Relaxed surfaces of CoMn8 (I4/mmm)

Miller indices refer to the conventional cell with roughly a = 3.0 Å, c = 27.6 Å. A slab's termination, or an adsorbate's site, needn't be the most stable one. Unless it was free, the lattice is the bulk crystal's, which may come from another functional.

A (001) slab (2 Co and 16 Mn atoms, net moment 0.2 μB), relaxed in RPBE with the first 9 atoms held:
18
Lattice="2.9915 0 0 0 2.9915 0 0 0 39.7138" pbc="T T F"
Mn 0 0 5.842
Co 1.496 1.496 7.266
Mn 0 0 8.669
Mn 1.496 1.496 10.101
Mn 0 0 11.646
Mn 1.496 1.496 13.208
Mn 0 0 14.793
Mn 1.496 1.496 16.355
Mn 0 0 17.901
Mn 1.496 1.496 19.316
Co 0 0 20.714
Mn 1.496 1.496 22.116
Mn 0 0 23.535
Mn 1.496 1.496 25.117
Mn 0 0 26.69
Mn 1.496 1.496 28.261
Mn 0 0 29.855
Mn 1.496 1.496 31.284

A (001) slab with C added as an adsorbate (1 C, 10 Co and 80 Mn atoms, net moment 1.1 μB), relaxed in RPBE with the first 45 atoms held:
91
Lattice="2.9915 5.983 0 -5.983 2.9915 0 0 0 39.7138" pbc="T T F"
Mn 0 0 5.842
Mn -2.992 2.992 5.842
Mn 0 2.992 5.842
Mn -2.992 5.983 5.842
Mn 0 5.983 5.842
Co -1.496 1.496 7.266
Co -4.487 4.487 7.266
Co -1.496 4.487 7.266
Co 1.496 4.487 7.266
Co -1.496 7.479 7.266
Mn 0 0 8.669
Mn -2.992 2.992 8.669
Mn 0 2.992 8.669
Mn -2.992 5.983 8.669
Mn 0 5.983 8.669
Mn -1.496 1.496 10.101
Mn -4.487 4.487 10.101
Mn -1.496 4.487 10.101
Mn 1.496 4.487 10.101
Mn -1.496 7.479 10.101
Mn 0 0 11.646
Mn -2.992 2.992 11.646
Mn 0 2.992 11.646
Mn -2.992 5.983 11.646
Mn 0 5.983 11.646
Mn -1.496 1.496 13.208
Mn -4.487 4.487 13.208
Mn -1.496 4.487 13.208
Mn 1.496 4.487 13.208
Mn -1.496 7.479 13.208
Mn 0 0 14.793
Mn -2.992 2.992 14.793
Mn 0 2.992 14.793
Mn -2.992 5.983 14.793
Mn 0 5.983 14.793
Mn -1.496 1.496 16.355
Mn -4.487 4.487 16.355
Mn -1.496 4.487 16.355
Mn 1.496 4.487 16.355
Mn -1.496 7.479 16.355
Mn 0 0 17.901
Mn -2.992 2.992 17.901
Mn 0 2.992 17.901
Mn -2.992 5.983 17.901
Mn 0 5.983 17.901
Mn -1.496 1.496 19.317
Mn -4.487 4.487 19.317
Mn -1.496 4.488 19.317
Mn 1.496 4.487 19.317
Mn -1.496 7.479 19.317
Co 0 0 20.716
Co -2.992 2.992 20.716
Co 0 2.991 20.712
Co -2.992 5.983 20.716
Co 0 5.983 20.716
Mn -1.498 1.497 22.119
Mn -4.488 4.486 22.119
Mn -1.495 4.489 22.119
Mn 1.497 4.486 22.119
Mn -1.496 7.479 22.122
Mn -2.995 2.996 23.546
Mn 0 2.991 23.519
Mn -2.989 5.978 23.546
Mn 0.004 5.986 23.546
Mn 2.987 5.98 23.546
Mn -1.477 1.517 25.133
Mn -4.509 4.506 25.133
Mn -1.475 4.469 25.132
Mn 1.477 4.466 25.133
Mn -1.496 7.479 25.135
Mn -0.005 0.007 26.71
Mn -2.984 2.996 26.709
Mn -2.999 5.979 26.71
Mn 0.004 5.975 26.709
Mn -0.001 2.991 26.812
Mn -1.537 1.482 28.285
Mn -4.473 4.447 28.284
Mn -1.51 4.528 28.285
Mn 1.535 4.501 28.285
Mn -1.495 7.479 28.287
Mn 0 2.991 29.649
Mn -0.006 0.039 29.839
Mn -2.953 2.997 29.842
Mn 0.006 5.944 29.843
Mn -3.031 5.977 29.84
Mn -1.393 1.57 31.334
Mn -1.422 4.386 31.334
Mn 1.396 4.412 31.334
Mn -4.562 4.588 31.334
Mn -1.498 7.479 31.264
C 0 2.992 31.63

A (001) slab with O added as an adsorbate (10 Co, 80 Mn and 1 O atoms, net moment 0.6 μB), relaxed in RPBE with the first 45 atoms held:
91
Lattice="2.9915 5.983 0 -5.983 2.9915 0 0 0 39.7138" pbc="T T F"
Mn 0 0 5.842
Mn -2.992 2.992 5.842
Mn 0 2.992 5.842
Mn -2.992 5.983 5.842
Mn 0 5.983 5.842
Co -1.496 1.496 7.266
Co -4.487 4.487 7.266
Co -1.496 4.487 7.266
Co 1.496 4.487 7.266
Co -1.496 7.479 7.266
Mn 0 0 8.669
Mn -2.992 2.992 8.669
Mn 0 2.992 8.669
Mn -2.992 5.983 8.669
Mn 0 5.983 8.669
Mn -1.496 1.496 10.101
Mn -4.487 4.487 10.101
Mn -1.496 4.487 10.101
Mn 1.496 4.487 10.101
Mn -1.496 7.479 10.101
Mn 0 0 11.646
Mn -2.992 2.992 11.646
Mn 0 2.992 11.646
Mn -2.992 5.983 11.646
Mn 0 5.983 11.646
Mn -1.496 1.496 13.208
Mn -4.487 4.487 13.208
Mn -1.496 4.487 13.208
Mn 1.496 4.487 13.208
Mn -1.496 7.479 13.208
Mn 0 0 14.793
Mn -2.992 2.992 14.793
Mn 0 2.992 14.793
Mn -2.992 5.983 14.793
Mn 0 5.983 14.793
Mn -1.496 1.496 16.355
Mn -4.487 4.487 16.355
Mn -1.496 4.487 16.355
Mn 1.496 4.487 16.355
Mn -1.496 7.479 16.355
Mn 0 0 17.901
Mn -2.992 2.992 17.901
Mn 0 2.992 17.901
Mn -2.992 5.983 17.901
Mn 0 5.983 17.901
Mn -1.496 1.495 19.317
Mn -4.488 4.487 19.317
Mn -1.496 4.487 19.317
Mn 1.496 4.487 19.317
Mn -1.496 7.479 19.317
Co 0 0 20.713
Co -2.992 2.992 20.717
Co 0 2.992 20.717
Co -2.991 5.983 20.717
Co 0 5.983 20.717
Mn -1.497 1.495 22.119
Mn -4.488 4.489 22.119
Mn -1.496 4.487 22.119
Mn 1.496 4.486 22.119
Mn -1.494 7.479 22.119
Mn 0 0 23.517
Mn -2.984 2.994 23.546
Mn -0.002 2.999 23.546
Mn -2.989 5.976 23.546
Mn -0.007 5.981 23.546
Mn -1.482 1.483 25.118
Mn -4.5 4.473 25.118
Mn 1.508 4.501 25.118
Mn -1.51 7.491 25.118
Mn -1.496 4.487 25.154
Mn 0 0 26.749
Mn -3.016 2.982 26.691
Mn 0.009 2.967 26.691
Mn -3.001 6.007 26.691
Mn 0.024 5.992 26.691
Mn -1.496 4.487 28.214
Mn -1.515 1.534 28.283
Mn -4.449 4.507 28.283
Mn 1.458 4.468 28.283
Mn -1.476 7.441 28.283
Mn 0 0 29.677
Mn -2.921 2.989 29.873
Mn 0.002 3.062 29.873
Mn -2.994 5.913 29.873
Mn -0.07 5.985 29.873
Mn -1.49 1.477 31.306
Mn -4.506 4.482 31.306
Mn 1.514 4.493 31.306
Mn -1.501 7.497 31.306
Mn -1.496 4.487 31.355
O 0 0 31.704

A (001) slab (10 Co and 80 Mn atoms, net moment 1.2 μB), relaxed in RPBE with the first 45 atoms held:
90
Lattice="2.9915 5.983 0 -5.983 2.9915 0 0 0 39.7138" pbc="T T F"
Mn 0 0 5.842
Mn -2.992 2.992 5.842
Mn 0 2.992 5.842
Mn -2.992 5.983 5.842
Mn 0 5.983 5.842
Co -1.496 1.496 7.266
Co -4.487 4.487 7.266
Co -1.496 4.487 7.266
Co 1.496 4.487 7.266
Co -1.496 7.479 7.266
Mn 0 0 8.669
Mn -2.992 2.992 8.669
Mn 0 2.992 8.669
Mn -2.992 5.983 8.669
Mn 0 5.983 8.669
Mn -1.496 1.496 10.101
Mn -4.487 4.487 10.101
Mn -1.496 4.487 10.101
Mn 1.496 4.487 10.101
Mn -1.496 7.479 10.101
Mn 0 0 11.646
Mn -2.992 2.992 11.646
Mn 0 2.992 11.646
Mn -2.992 5.983 11.646
Mn 0 5.983 11.646
Mn -1.496 1.496 13.208
Mn -4.487 4.487 13.208
Mn -1.496 4.487 13.208
Mn 1.496 4.487 13.208
Mn -1.496 7.479 13.208
Mn 0 0 14.793
Mn -2.992 2.992 14.793
Mn 0 2.992 14.793
Mn -2.992 5.983 14.793
Mn 0 5.983 14.793
Mn -1.496 1.496 16.355
Mn -4.487 4.487 16.355
Mn -1.496 4.487 16.355
Mn 1.496 4.487 16.355
Mn -1.496 7.479 16.355
Mn 0 0 17.901
Mn -2.992 2.992 17.901
Mn 0 2.992 17.901
Mn -2.992 5.983 17.901
Mn 0 5.983 17.901
Mn -1.496 1.495 19.318
Mn -4.488 4.487 19.318
Mn -1.496 4.487 19.318
Mn 1.496 4.488 19.318
Mn -1.496 7.479 19.318
Co 0 0 20.717
Co -2.991 2.992 20.719
Co 0 2.992 20.719
Co -2.991 5.983 20.719
Co -0.001 5.983 20.719
Mn -1.496 1.495 22.121
Mn -4.488 4.487 22.121
Mn -1.496 4.487 22.124
Mn 1.496 4.488 22.121
Mn -1.496 7.479 22.121
Mn 0 0 23.532
Mn -2.988 2.991 23.545
Mn 0.001 2.995 23.545
Mn -2.992 5.979 23.545
Mn -0.004 5.984 23.545
Mn -1.488 1.488 25.122
Mn -4.495 4.479 25.122
Mn -1.496 4.487 25.138
Mn 1.504 4.495 25.122
Mn -1.504 7.487 25.122
Mn 0 0 26.73
Mn -3.001 2.988 26.687
Mn 0.004 2.982 26.687
Mn -2.995 5.992 26.687
Mn 0.009 5.987 26.687
Mn -1.496 4.487 28.237
Mn -1.507 1.507 28.268
Mn -4.476 4.498 28.268
Mn 1.484 4.476 28.268
Mn -1.485 7.467 28.268
Mn 0 0 29.831
Mn -2.984 3.008 29.859
Mn -0.016 2.999 29.859
Mn -2.975 5.975 29.859
Mn -0.008 5.967 29.859
Mn -1.508 1.49 31.272
Mn -4.493 4.499 31.272
Mn -1.496 4.487 31.309
Mn 1.501 4.475 31.272
Mn -1.484 7.484 31.272
